Crystal record: AuZnInSe3 (Cc)

AuZnInSe3 was modelled from AgZnInSe3 (Cm; itself a constructed crystal) by replacing Ag by Au, then rearranging the Zn and In atoms into a pattern of space group P1.

The geometry is from PBEsol (VASP, 450 eV cutoff) under symmetry constraints. Single-point runs followed with the hybrid HSE06 (VASP) and MGGAC (VASP). Values from the machine-learned potential PET-OMAD-S follow a separate relaxation.

Computing times, on virtual CPUs of a shared AMD EPYC server
Method | k-points | One run
PBEsol (VASP) | 5×5×4 | not given
r2SCAN (GPAW) | 5×5×4 | 13 min on 8 CPUs
MGGAC (VASP) | 5×5×4 | not given
r2SCAN0 (VASP) | 3×3×2 | not given
HSE06 (VASP) | 3×3×2 | not given
PET-OMAD-S | n/a | under 1 s on 1 CPU
One run is the wall time to compute the 12-atom cell from scratch, at fixed geometry with those k-points, plus any analysis of its bands, orbitals and charges, which differs between methods.

MGGAC is a meta-GGA whose exchange comes from a model hole and depends on the kinetic energy density alone.

Band gap (eV): PBEsol gives 0.12, HSE06 gives 0.46, MGGAC gives 0.50
Formation energy (eV/atom): PBEsol gives −0.374, PET-OMAD-S gives −0.372
Volume per atom (Å³): PBEsol gives 25.41, PET-OMAD-S gives 25.44

At 0 K, PET-OMAD-S finds a vibration that is very soft or unstable. In PBEsol another ordering, of space group Cm, lies 6 meV/atom lower.

The crystal is monoclinic (Cc). Its primitive cell in POSCAR format:
AuZnInSe3
1.0
6.8817 -2.0835 -0.0126
4.3426 2.0834 5.3386
-2.5301 -4.1367 5.332
Zn In Se Au
2 2 6 2
Direct
0.6498 0.6777 0.9925
0.8138 0.8417 0.4925
0.1472 0.1671 0.4962
0.3244 0.3443 0.9962
0.1851 0.481 0.6072
0.6971 0.9467 0.1304
0.3953 0.6179 0.1354
0.8736 0.0962 0.6354
0.0106 0.3065 0.1072
0.5449 0.7944 0.6304
0.0091 0.9636 0.0234
0.5279 0.4825 0.5234

Zn has 4 Se at 2.42 to 2.49 Å; In has 4 Se at 2.57 to 2.64 Å; Au has 4 Se at 2.51 to 2.64 Å.